Relaxed structures from a DFT study of an adlayer of EtCp on Co(0001)

They can include metastable forms and reference structures, such as a clean host or a free molecule. Learned potentials proposed many of the starting structures, and made any amorphous part.

A slab (C14Co100H18, net moment 161.9 μB), relaxed in rev-vdW-DF2 with the first 50 atoms held:
132
Lattice="12.3913 0 0 -6.1956 10.7311 0 0 0 27.5" pbc="T T F"
Co 0 1.431 6
Co 2.478 1.431 6
Co 4.956 1.431 6
Co 7.435 1.431 6
Co 9.913 1.431 6
Co -1.239 3.577 6
Co 1.239 3.577 6
Co 3.717 3.577 6
Co 6.196 3.577 6
Co 8.674 3.577 6
Co -2.478 5.723 6
Co 0 5.723 6
Co 2.478 5.723 6
Co 4.957 5.723 6
Co 7.435 5.723 6
Co -3.717 7.87 6
Co -1.239 7.87 6
Co 1.239 7.87 6
Co 3.717 7.87 6
Co 6.196 7.87 6
Co -4.957 10.016 6
Co -2.478 10.016 6
Co 0 10.016 6
Co 2.478 10.016 6
Co 4.957 10.016 6
Co 1.239 0.715 8.001
Co 3.717 0.715 8.001
Co 6.196 0.715 8.001
Co 8.674 0.715 8.001
Co 11.152 0.715 8.001
Co 0 2.862 8.001
Co 2.478 2.862 8.001
Co 4.957 2.862 8.001
Co 7.435 2.862 8.001
Co 9.913 2.862 8.001
Co -1.239 5.008 8.001
Co 1.239 5.008 8.001
Co 3.717 5.008 8.001
Co 6.196 5.008 8.001
Co 8.674 5.008 8.001
Co -2.478 7.154 8.001
Co 0 7.154 8.001
Co 2.478 7.154 8.001
Co 4.957 7.154 8.001
Co 7.435 7.154 8.001
Co -3.717 9.3 8.001
Co -1.239 9.3 8.001
Co 1.239 9.3 8.001
Co 3.717 9.3 8.001
Co 6.196 9.3 8.001
Co 2.463 1.419 10.033
Co 4.958 1.449 10.042
Co 7.429 1.448 10.036
Co 9.924 1.428 10.024
Co -1.233 3.572 10.032
Co 1.229 3.568 10.039
Co 3.723 3.569 10.047
Co 8.671 3.572 10.044
Co -2.485 5.723 10.042
Co 0.001 5.725 10.031
Co 2.485 5.721 10.039
Co 7.43 5.712 10.048
Co -3.713 7.869 10.032
Co -1.236 7.867 10.043
Co 1.239 7.869 10.041
Co 3.717 7.868 10.032
Co 6.197 7.872 10.038
Co -4.955 10.028 10.047
Co -2.471 10.011 10.026
Co 0.001 10.022 10.045
Co 2.475 10.014 10.025
Co 4.96 10.027 10.042
Co 0.003 1.426 10.071
Co 6.194 3.579 10.077
Co 4.965 5.714 10.05
Co 3.732 0.687 11.939
Co 8.655 0.692 11.933
Co 2.463 2.837 11.947
Co 6.192 0.712 11.971
Co 11.123 0.692 12.037
Co 7.469 2.849 12.042
Co 9.94 2.846 11.958
Co 0.002 2.893 12.038
Co -1.24 5.032 11.956
Co 1.245 5.02 11.957
Co 3.703 4.998 11.976
Co 8.69 5 11.989
Co -2.475 7.155 11.986
Co 0 7.156 11.983
Co 2.471 7.157 11.975
Co 4.946 7.167 11.966
Co 7.452 7.169 11.96
Co -3.695 9.284 11.964
Co -1.233 9.291 11.982
Co 1.237 9.293 11.981
Co 3.705 9.292 11.957
Co 6.207 9.299 11.966
Co 1.279 0.693 12.091
Co 4.926 2.852 12.081
Co 6.196 5.055 12.051
C -1.081 1.954 13.904
C 7.376 3.937 13.912
C 0.595 0.306 14.044
C 11.531 0.516 14.007
C 1.237 1.599 14.017
C 5.526 2.481 14.037
C 6.998 2.536 14.002
C 0.205 2.657 14.019
C 5.031 3.839 14.008
C 6.168 4.78 14.038
H 4.803 7.376 14.171
H 10.385 2.426 14.264
H 8.336 4.311 14.293
H 2.231 1.775 14.44
H 4.051 4.118 14.404
H 4.985 1.647 14.49
H 7.619 1.771 14.474
H -5.146 10.146 14.48
H 4.634 10.573 14.505
H 1.275 4.434 14.601
H -0.478 4.588 14.663
H 7.105 6.558 14.779
C 0.351 3.893 14.88
C 6.222 5.938 15.018
C 4.984 6.818 15.114
H 4.071 6.242 15.328
H 5.104 7.571 15.909
H 6.417 5.499 16.019
C 0.377 3.555 16.379
H 1.224 2.897 16.624
H -0.547 3.039 16.682
H 0.47 4.47 16.981

A slab (C21Co100H27, net moment 160 μB), relaxed in rev-vdW-DF2 with the first 50 atoms held:
148
Lattice="12.3913 0 0 -6.1956 10.7311 0 0 0 27.5" pbc="T T F"
Co 0 1.431 6
Co 2.478 1.431 6
Co 4.956 1.431 6
Co 7.435 1.431 6
Co 9.913 1.431 6
Co -1.239 3.577 6
Co 1.239 3.577 6
Co 3.717 3.577 6
Co 6.196 3.577 6
Co 8.674 3.577 6
Co -2.478 5.723 6
Co 0 5.723 6
Co 2.478 5.723 6
Co 4.957 5.723 6
Co 7.435 5.723 6
Co -3.717 7.87 6
Co -1.239 7.87 6
Co 1.239 7.87 6
Co 3.717 7.87 6
Co 6.196 7.87 6
Co -4.957 10.016 6
Co -2.478 10.016 6
Co 0 10.016 6
Co 2.478 10.016 6
Co 4.957 10.016 6
Co 1.239 0.715 8.001
Co 3.717 0.715 8.001
Co 6.196 0.715 8.001
Co 8.674 0.715 8.001
Co 11.152 0.715 8.001
Co 0 2.862 8.001
Co 2.478 2.862 8.001
Co 4.957 2.862 8.001
Co 7.435 2.862 8.001
Co 9.913 2.862 8.001
Co -1.239 5.008 8.001
Co 1.239 5.008 8.001
Co 3.717 5.008 8.001
Co 6.196 5.008 8.001
Co 8.674 5.008 8.001
Co -2.478 7.154 8.001
Co 0 7.154 8.001
Co 2.478 7.154 8.001
Co 4.957 7.154 8.001
Co 7.435 7.154 8.001
Co -3.717 9.3 8.001
Co -1.239 9.3 8.001
Co 1.239 9.3 8.001
Co 3.717 9.3 8.001
Co 6.196 9.3 8.001
Co 2.463 1.425 10.026
Co 4.957 1.436 10.022
Co 7.437 1.43 10.022
Co 9.928 1.427 10.045
Co -1.229 3.578 10.044
Co 1.219 3.565 10.024
Co 3.707 3.584 10.043
Co 6.19 3.591 10.043
Co 8.68 3.574 10.022
Co -2.475 5.74 10.03
Co 0 5.746 10.026
Co 2.498 5.713 10.025
Co 7.421 5.721 10.025
Co -3.714 7.861 10.035
Co 1.237 7.86 10.045
Co 3.731 7.86 10.031
Co 6.19 7.87 10.034
Co -4.95 10.021 10.033
Co -2.468 10.003 10.022
Co -0.006 10.004 10.042
Co 2.476 10.014 10.03
Co 4.963 10.03 10.032
Co -0.004 1.431 10.077
Co 4.956 5.718 10.07
Co -1.234 7.869 10.071
Co 3.721 0.73 11.924
Co 6.205 0.728 11.947
Co 2.447 2.841 11.946
Co 7.437 2.851 11.944
Co -1.239 5.036 11.944
Co 1.238 5.005 11.908
Co 8.688 4.995 11.928
Co 2.505 7.137 11.944
Co 3.71 9.297 11.938
Co 1.268 0.685 12.039
Co 8.662 0.716 11.958
Co 4.942 2.857 11.961
Co 9.912 2.876 11.962
Co 6.225 4.987 12.047
Co -2.502 7.138 12.046
Co 7.413 7.144 11.956
Co 4.957 7.183 12.035
Co -3.697 9.275 11.951
Co -1.233 9.34 12.034
Co 1.255 9.292 11.969
Co 6.214 9.32 11.951
Co 11.112 0.702 12.062
Co -0.014 2.898 12.084
Co 3.686 4.978 12.082
Co 0.039 7.143 12.084
C 0.292 0.268 13.903
C 5.961 6.323 13.901
C -2.311 8.387 13.911
C 11.373 0.94 14.046
C 1.357 1.261 13.982
C -0.718 2.387 14.023
C 0.713 2.587 14.02
C 4.437 4.538 14.015
C 5.879 4.862 14.019
C 3.674 5.763 14.03
C -0.599 6.772 14.041
C 4.616 6.894 13.996
C -2.061 6.952 14.011
C 0.015 8.079 14.005
C -1.038 9.115 14.014
H 8.507 1.132 14.283
H 6.841 6.867 14.272
H -3.243 8.84 14.276
H 6.617 9.983 14.3
H -1.416 3.121 14.435
H 4.069 3.598 14.438
H 1.01 8.284 14.415
H 2.317 1.069 14.467
H 1.197 3.459 14.466
H 2.676 5.849 14.469
H -0.129 5.894 14.49
H -2.743 6.266 14.521
H 4.415 7.831 14.521
H 6.218 0.161 14.595
H 4.464 0.317 14.64
H 6.781 3.005 14.612
H 7.879 4.385 14.642
H 3.995 10.034 14.766
C 6.844 4.076 14.879
C -0.903 10.354 14.871
C 10.396 0.351 15.049
C 9.08 1.095 15.231
H 9.237 2.135 15.556
H 10.917 0.312 16.029
H 8.451 0.597 15.985
C 6.57 4.255 16.38
C -0.89 10.033 16.373
H 5.555 3.916 16.64
H -0.046 9.375 16.629
H 6.656 5.312 16.675
H -1.817 9.523 16.677
H 5.399 0.223 16.969
H 7.285 3.672 16.981

A slab (C21Co100H27, net moment 160.5 μB), relaxed in rev-vdW-DF2 with the first 50 atoms held:
148
Lattice="12.3913 0 0 -6.1956 10.7311 0 0 0 27.5" pbc="T T F"
Co 0 1.431 6
Co 2.478 1.431 6
Co 4.956 1.431 6
Co 7.435 1.431 6
Co 9.913 1.431 6
Co -1.239 3.577 6
Co 1.239 3.577 6
Co 3.717 3.577 6
Co 6.196 3.577 6
Co 8.674 3.577 6
Co -2.478 5.723 6
Co 0 5.723 6
Co 2.478 5.723 6
Co 4.957 5.723 6
Co 7.435 5.723 6
Co -3.717 7.87 6
Co -1.239 7.87 6
Co 1.239 7.87 6
Co 3.717 7.87 6
Co 6.196 7.87 6
Co -4.957 10.016 6
Co -2.478 10.016 6
Co 0 10.016 6
Co 2.478 10.016 6
Co 4.957 10.016 6
Co 1.239 0.715 8.001
Co 3.717 0.715 8.001
Co 6.196 0.715 8.001
Co 8.674 0.715 8.001
Co 11.152 0.715 8.001
Co 0 2.862 8.001
Co 2.478 2.862 8.001
Co 4.957 2.862 8.001
Co 7.435 2.862 8.001
Co 9.913 2.862 8.001
Co -1.239 5.008 8.001
Co 1.239 5.008 8.001
Co 3.717 5.008 8.001
Co 6.196 5.008 8.001
Co 8.674 5.008 8.001
Co -2.478 7.154 8.001
Co 0 7.154 8.001
Co 2.478 7.154 8.001
Co 4.957 7.154 8.001
Co 7.435 7.154 8.001
Co -3.717 9.3 8.001
Co -1.239 9.3 8.001
Co 1.239 9.3 8.001
Co 3.717 9.3 8.001
Co 6.196 9.3 8.001
Co -0.005 1.43 10.022
Co 2.489 1.43 10.03
Co 7.418 1.426 10.029
Co 9.917 1.432 10.022
Co -1.24 3.592 10.036
Co 1.247 3.576 10.043
Co 3.722 3.565 10.03
Co 6.182 3.563 10.035
Co 8.665 3.577 10.036
Co -0.007 5.721 10.025
Co 2.471 5.723 10.031
Co 4.956 5.742 10.026
Co 7.439 5.722 10.027
Co -3.7 7.854 10.038
Co 1.229 7.86 10.029
Co -4.97 10.004 10.024
Co -2.475 10.029 10.039
Co -0.005 10.03 10.04
Co 2.49 10.007 10.018
Co 4.961 10.009 10.027
Co 4.958 1.428 10.07
Co -2.457 5.725 10.07
Co -1.236 7.856 10.073
Co 3.732 7.882 10.058
Co 6.185 7.882 10.058
Co 1.229 0.72 11.933
Co 8.676 0.729 11.922
Co 0.002 2.833 11.95
Co 9.91 2.851 11.947
Co 3.708 4.999 11.925
Co 6.207 4.99 11.927
Co 7.405 7.15 11.95
Co -3.736 9.306 11.922
Co 1.251 9.299 11.918
Co 3.696 0.695 12.041
Co 11.147 0.727 11.983
Co 7.442 2.85 11.971
Co 2.469 2.857 11.99
Co 4.951 2.893 12.041
Co -1.224 4.966 12.047
Co 1.247 4.995 11.983
Co 8.668 5.014 11.969
Co 0.04 7.148 12.02
Co 2.514 7.152 11.955
Co -1.243 9.29 11.961
Co 3.691 9.344 12.018
Co 6.205 9.322 12.042
Co 6.235 0.696 12.085
Co 4.958 7.099 12.085
Co -2.528 7.172 12.096
C 3.936 2.007 13.907
C -0.19 5.837 13.888
C 4.767 9.771 13.892
C 5.612 0.352 14.038
C 4.154 0.564 14.001
C 6.254 1.645 14.006
C 5.224 2.701 14.016
C -1.504 5.192 14.018
C -2.493 6.29 14.014
C -0.348 7.289 13.98
C 4.173 7.489 13.996
C -1.796 7.558 14.019
C 5.618 7.581 14.008
C 3.629 8.858 13.965
C 6.015 9.003 14.018
H 0.719 5.332 14.246
H 10.903 0.073 14.26
H 3.011 2.475 14.269
H 7.254 1.823 14.415
H 3.621 6.659 14.445
H -3.485 6.158 14.457
H 6.256 6.814 14.458
H 0.375 7.915 14.511
H -2.204 8.461 14.476
H 2.692 9.126 14.461
H -0.13 10.202 14.495
H -2.738 10.643 14.531
H 9.752 3.457 14.598
H 6.319 4.463 14.571
H 4.559 4.635 14.65
H -0.888 3.247 14.681
H -4.341 8.925 14.689
H -5.054 10.547 14.694
C 5.389 3.94 14.866
C -1.7 3.967 14.886
C -5.264 9.487 14.922
C 5.427 3.621 16.368
C -1.734 4.315 16.382
C 6.785 9.326 16.41
H 6.274 2.962 16.612
H -2.567 4.997 16.613
H 4.504 3.113 16.686
H -0.801 4.808 16.693
H 6.599 8.271 16.662
H 5.88 9.897 16.669
H -1.861 3.407 16.992
H 5.532 4.542 16.962
H -4.783 9.687 17.045

A slab (C21Co100H27, net moment 160.1 μB), relaxed in rev-vdW-DF2 with the first 50 atoms held:
148
Lattice="12.3913 0 0 -6.1956 10.7311 0 0 0 27.5" pbc="T T F"
Co 0 1.431 6
Co 2.478 1.431 6
Co 4.956 1.431 6
Co 7.435 1.431 6
Co 9.913 1.431 6
Co -1.239 3.577 6
Co 1.239 3.577 6
Co 3.717 3.577 6
Co 6.196 3.577 6
Co 8.674 3.577 6
Co -2.478 5.723 6
Co 0 5.723 6
Co 2.478 5.723 6
Co 4.957 5.723 6
Co 7.435 5.723 6
Co -3.717 7.87 6
Co -1.239 7.87 6
Co 1.239 7.87 6
Co 3.717 7.87 6
Co 6.196 7.87 6
Co -4.957 10.016 6
Co -2.478 10.016 6
Co 0 10.016 6
Co 2.478 10.016 6
Co 4.957 10.016 6
Co 1.239 0.715 8.001
Co 3.717 0.715 8.001
Co 6.196 0.715 8.001
Co 8.674 0.715 8.001
Co 11.152 0.715 8.001
Co 0 2.862 8.001
Co 2.478 2.862 8.001
Co 4.957 2.862 8.001
Co 7.435 2.862 8.001
Co 9.913 2.862 8.001
Co -1.239 5.008 8.001
Co 1.239 5.008 8.001
Co 3.717 5.008 8.001
Co 6.196 5.008 8.001
Co 8.674 5.008 8.001
Co -2.478 7.154 8.001
Co 0 7.154 8.001
Co 2.478 7.154 8.001
Co 4.957 7.154 8.001
Co 7.435 7.154 8.001
Co -3.717 9.3 8.001
Co -1.239 9.3 8.001
Co 1.239 9.3 8.001
Co 3.717 9.3 8.001
Co 6.196 9.3 8.001
Co -0.014 1.43 10.043
Co 2.485 1.42 10.04
Co 7.441 1.43 10.036
Co 9.932 1.426 10.033
Co -1.233 3.601 10.033
Co 1.246 3.59 10.044
Co 3.739 3.559 10.038
Co 6.194 3.565 10.044
Co 8.671 3.577 10.024
Co -2.466 5.728 10.039
Co 2.465 5.708 10.033
Co 4.959 5.726 10.027
Co 7.436 5.722 10.019
Co -3.713 7.865 10.025
Co -1.241 7.876 10.036
Co 1.229 7.859 10.022
Co 3.715 7.863 10.034
Co 6.188 7.876 10.039
Co -4.98 10.007 10.033
Co -2.483 10.033 10.031
Co -0.004 10.032 10.024
Co 2.494 10.012 10.022
Co 4.957 1.431 10.072
Co 0.004 5.723 10.068
Co 4.957 10.017 10.066
Co 1.222 0.716 11.942
Co 8.723 0.717 11.945
Co 2.487 2.844 11.945
Co 0.011 2.874 11.944
Co 9.913 2.878 11.929
Co 3.732 4.999 11.932
Co 8.654 5.005 11.949
Co 2.457 7.112 11.942
Co 7.451 7.136 11.948
Co -3.732 9.287 11.927
Co -1.265 9.341 11.947
Co 1.24 9.3 11.909
Co 6.248 0.71 12.01
Co 7.452 2.865 11.982
Co -1.265 4.997 12.046
Co 6.205 5.027 11.957
Co 4.954 7.143 11.985
Co -2.489 7.161 11.989
Co -0.015 7.203 12.006
Co 3.682 9.261 11.999
Co 6.216 9.282 12.05
Co 3.683 0.701 12.093
Co 11.156 0.748 12.105
Co 4.965 2.893 12.072
Co 1.268 4.986 12.107
C 6.11 1.918 13.908
C -1.044 6.438 13.871
C 4.866 8.749 13.866
C 4.515 0.187 13.999
C 10.295 0.24 14.015
C 11.742 0.262 14.05
C 5.958 0.468 13.974
C 3.81 1.453 14.026
C 0.528 4.698 14.047
C -0.923 4.981 14.027
C 1.255 5.948 14.024
C 0.28 7.049 13.974
C 3.659 9.57 13.966
C 6.051 9.604 14.031
C 4.795 2.559 14.06
H 7.029 2.415 14.247
H -1.949 6.962 14.22
H 4.879 7.705 14.217
H 6.01 5.164 14.284
H 9.672 1.031 14.44
H -2.085 9.998 14.428
H -0.079 1.067 14.522
H 2.83 1.57 14.499
H 0.923 3.789 14.511
H 2.251 6.073 14.457
H 0.451 8.004 14.479
H 2.751 9.224 14.468
H 0.496 10.55 14.46
H 9.474 4.482 14.648
H 7.515 8.158 14.649
H -1.782 3.129 14.698
H 3.652 4.261 14.701
H -4.323 9.834 14.728
C -1.879 4.209 14.912
C -5.192 9.181 14.922
C 4.552 3.708 15.026
C 5.709 4.679 15.234
H 6.599 4.178 15.645
H 5.422 5.48 15.934
H 4.294 3.259 16.007
C -1.63 4.47 16.405
C 6.828 9.237 16.412
H -1.755 5.538 16.643
H 5.984 8.565 16.631
H -0.609 4.179 16.695
H -5.858 10.254 16.711
H 10.055 3.898 17.026
H -4.713 8.93 17.04

A slab (C21Co100H27, net moment 160.1 μB), relaxed in rev-vdW-DF2 with the first 50 atoms held:
148
Lattice="12.3913 0 0 -6.1956 10.7311 0 0 0 27.5" pbc="T T F"
Co 0 1.431 6
Co 2.478 1.431 6
Co 4.956 1.431 6
Co 7.435 1.431 6
Co 9.913 1.431 6
Co -1.239 3.577 6
Co 1.239 3.577 6
Co 3.717 3.577 6
Co 6.196 3.577 6
Co 8.674 3.577 6
Co -2.478 5.723 6
Co 0 5.723 6
Co 2.478 5.723 6
Co 4.957 5.723 6
Co 7.435 5.723 6
Co -3.717 7.87 6
Co -1.239 7.87 6
Co 1.239 7.87 6
Co 3.717 7.87 6
Co 6.196 7.87 6
Co -4.957 10.016 6
Co -2.478 10.016 6
Co 0 10.016 6
Co 2.478 10.016 6
Co 4.957 10.016 6
Co 1.239 0.715 8.001
Co 3.717 0.715 8.001
Co 6.196 0.715 8.001
Co 8.674 0.715 8.001
Co 11.152 0.715 8.001
Co 0 2.862 8.001
Co 2.478 2.862 8.001
Co 4.957 2.862 8.001
Co 7.435 2.862 8.001
Co 9.913 2.862 8.001
Co -1.239 5.008 8.001
Co 1.239 5.008 8.001
Co 3.717 5.008 8.001
Co 6.196 5.008 8.001
Co 8.674 5.008 8.001
Co -2.478 7.154 8.001
Co 0 7.154 8.001
Co 2.478 7.154 8.001
Co 4.957 7.154 8.001
Co 7.435 7.154 8.001
Co -3.717 9.3 8.001
Co -1.239 9.3 8.001
Co 1.239 9.3 8.001
Co 3.717 9.3 8.001
Co 6.196 9.3 8.001
Co 0.014 1.417 10.03
Co 4.946 1.433 10.043
Co 7.436 1.433 10.02
Co 9.911 1.434 10.023
Co -1.235 3.571 10.034
Co 1.25 3.565 10.023
Co 3.72 3.581 10.034
Co 6.195 3.574 10.026
Co 8.684 3.587 10.045
Co -0.016 5.72 10.025
Co 2.483 5.737 10.023
Co 4.963 5.742 10.034
Co 7.462 5.713 10.04
Co -3.703 7.87 10.04
Co -1.254 7.866 10.027
Co 1.233 7.866 10.036
Co 6.188 7.856 10.044
Co -4.963 10.027 10.041
Co -2.482 10.045 10.038
Co 0.007 10.016 10.024
Co 2.481 10.003 10.037
Co 4.939 9.998 10.031
Co 2.48 1.428 10.07
Co -2.479 5.723 10.071
Co 3.72 7.866 10.068
Co 8.667 0.735 11.947
Co 11.135 0.707 11.927
Co 0.019 2.815 11.944
Co 1.24 5.007 11.908
Co 3.743 5.042 11.944
Co 6.21 5.001 11.932
Co 7.454 7.153 11.943
Co -3.728 9.316 11.942
Co -1.236 9.324 11.924
Co 6.189 9.283 11.943
Co 6.22 0.711 11.951
Co 9.913 2.845 11.983
Co 2.492 2.908 12.001
Co 4.968 2.87 11.978
Co 7.424 2.85 11.956
Co -1.208 4.96 12.002
Co 2.428 7.141 12.009
Co -0.051 7.157 11.953
Co 1.229 9.301 11.982
Co 3.712 9.329 12.043
Co 1.21 0.693 12.093
Co 3.748 0.713 12.083
Co 8.655 4.994 12.086
Co 4.989 7.14 12.108
Co -2.479 7.196 12.084
C 3.534 2.077 13.917
C -2.344 4.496 13.911
C 2.561 8.397 13.871
C 1.882 0.412 14.035
C 1.212 1.697 13.99
C 2.236 2.75 13.969
C -1.121 5.293 13.965
C -1.528 6.704 13.974
C 4.169 6.682 14.029
C -2.976 6.757 14.029
C 2.723 6.948 13.977
C 4.862 7.95 14.045
C 3.872 9.047 14.024
C 3.346 0.633 14.074
C 8.881 5.377 14.07
H 1.647 8.902 14.219
H 6.186 0.408 14.338
H 4.45 2.578 14.257
H 7.041 3.166 14.297
H 10.028 3.454 14.257
H 0.215 1.866 14.408
H -0.205 4.94 14.447
H -0.886 7.488 14.388
H 2.099 3.71 14.475
H 4.576 5.766 14.466
H 1.992 6.307 14.479
H -3.516 7.573 14.52
H 5.847 8.084 14.503
H -4.757 10.265 14.514
H 9.465 0.282 14.642
H -1.955 9.476 14.584
H 11.208 0.004 14.708
H 6.87 5.667 14.757
C 4.034 10.262 14.912
C -1.999 10.501 14.992
C 7.76 5.085 15.054
C 7.381 3.622 15.247
C 5.607 0.276 15.273
H 8.225 3.022 15.621
H 5.595 1.241 15.8
H -0.039 10.289 15.902
H 6.559 3.532 15.974
H 8.078 5.496 16.034
H -2.541 10.418 15.957
C 3.924 9.912 16.403
H 2.941 9.47 16.631
H 4.695 9.184 16.699
H 10.241 0.078 17.028

A slab (C28Co100H36, net moment 159 μB), relaxed in rev-vdW-DF2 with the first 50 atoms held:
164
Lattice="12.3913 0 0 -6.1956 10.7311 0 0 0 27.5" pbc="T T F"
Co 0 1.431 6
Co 2.478 1.431 6
Co 4.956 1.431 6
Co 7.435 1.431 6
Co 9.913 1.431 6
Co -1.239 3.577 6
Co 1.239 3.577 6
Co 3.717 3.577 6
Co 6.196 3.577 6
Co 8.674 3.577 6
Co -2.478 5.723 6
Co 0 5.723 6
Co 2.478 5.723 6
Co 4.957 5.723 6
Co 7.435 5.723 6
Co -3.717 7.87 6
Co -1.239 7.87 6
Co 1.239 7.87 6
Co 3.717 7.87 6
Co 6.196 7.87 6
Co -4.957 10.016 6
Co -2.478 10.016 6
Co 0 10.016 6
Co 2.478 10.016 6
Co 4.957 10.016 6
Co 1.239 0.715 8.001
Co 3.717 0.715 8.001
Co 6.196 0.715 8.001
Co 8.674 0.715 8.001
Co 11.152 0.715 8.001
Co 0 2.862 8.001
Co 2.478 2.862 8.001
Co 4.957 2.862 8.001
Co 7.435 2.862 8.001
Co 9.913 2.862 8.001
Co -1.239 5.008 8.001
Co 1.239 5.008 8.001
Co 3.717 5.008 8.001
Co 6.196 5.008 8.001
Co 8.674 5.008 8.001
Co -2.478 7.154 8.001
Co 0 7.154 8.001
Co 2.478 7.154 8.001
Co 4.957 7.154 8.001
Co 7.435 7.154 8.001
Co -3.717 9.3 8.001
Co -1.239 9.3 8.001
Co 1.239 9.3 8.001
Co 3.717 9.3 8.001
Co 6.196 9.3 8.001
Co 0.008 1.412 10.046
Co 2.486 1.422 10.038
Co 4.957 1.425 10.021
Co 7.428 1.42 10.005
Co 9.93 1.427 10.028
Co -1.238 3.579 10.027
Co 1.235 3.587 10.028
Co 6.189 3.581 9.995
Co 8.68 3.585 10.008
Co -0.005 5.711 10.03
Co 4.942 5.728 10.04
Co 7.445 5.727 10.024
Co -3.709 7.858 10.032
Co 1.233 7.867 10.024
Co 3.717 7.865 10.031
Co -4.968 10.01 10.017
Co -2.463 10.021 10.035
Co 2.478 10.011 10.013
Co 3.718 3.599 10.05
Co -2.481 5.724 10.057
Co 2.485 5.719 10.057
Co -1.261 7.872 10.063
Co 6.192 7.885 10.072
Co -0.016 10.026 10.054
Co 4.979 10.021 10.072
Co 8.666 0.726 11.911
Co -0.004 2.833 11.94
Co 2.485 2.87 11.931
Co 4.979 2.86 11.947
Co 7.42 2.858 11.884
Co 9.869 2.877 11.947
Co 6.194 4.996 11.913
Co -0.004 7.14 11.932
Co -3.705 9.304 11.908
Co 1.218 9.322 11.942
Co 3.723 9.317 11.942
Co 1.275 0.722 11.992
Co 3.748 0.73 11.998
Co 6.26 0.759 12.04
Co 8.608 4.949 12.035
Co -1.234 4.984 11.996
Co 1.249 4.986 12.024
Co 4.955 7.137 11.982
Co 7.443 7.149 11.96
Co 2.464 7.201 11.974
Co 11.085 0.766 12.071
Co 3.765 4.984 12.135
Co -2.494 7.123 12.086
Co -1.227 9.274 12.071
Co 6.203 9.302 12.107
C 1.419 6.362 13.84
C 0.841 1.155 13.896
C 5.392 1.191 13.904
C -0.609 1.406 13.939
C 9.599 4.342 13.885
C 2.641 7.152 13.936
C -5.175 10.428 13.873
C 11.112 0.126 14.021
C 6.474 0.223 13.995
C 4.107 0.497 13.971
C 1.762 4.946 13.978
C -1.573 5.14 13.976
C 8.437 5.205 14.013
C 3.754 6.197 13.952
C -2 6.544 14.021
C -3.447 6.586 13.988
C -0.356 9.621 13.975
C -1.791 9.795 13.996
C 3.225 4.85 14.111
C 5.915 9.776 14.073
H 9.55 3.298 14.225
H 0.461 6.753 14.186
H 5.511 2.208 14.278
H -4.281 9.962 14.288
H 1.541 1.829 14.396
H -1.018 2.316 14.384
H 4.726 6.469 14.367
H -4.021 7.41 14.421
H 2.682 8.125 14.433
H 0.146 8.771 14.445
H -2.471 9.073 14.449
H 10.14 0.006 14.495
H 3.276 0.908 14.547
H 8.252 1.339 14.521
H 1.126 4.242 14.523
H -0.712 4.786 14.547
H 6.348 5.344 14.496
H -1.41 7.31 14.521
H 7.041 3.727 14.633
C 7.243 4.794 14.831
H 2.15 10.322 14.791
C 7.678 0.464 14.876
H 6.383 7.83 14.898
H 3.394 2.895 14.99
H 4.882 3.844 15.033
C 3.793 3.909 15.143
C 5.771 8.713 15.143
H 4.725 8.374 15.17
C 7.286 0.661 16.348
C 7.462 5.014 16.335
H 6.668 1.563 16.474
C 6.155 9.24 16.535
C 3.463 4.376 16.57
H 7.631 6.079 16.56
H -5.174 9.527 16.576
H 2.375 4.441 16.727
H 8.342 4.453 16.687
H 0.509 10.533 16.718
H 3.89 5.372 16.765
H 5.559 10.128 16.796
H 6.588 4.68 16.914
H 8.18 0.768 16.981
H 3.872 3.676 17.315
H 5.98 8.473 17.305
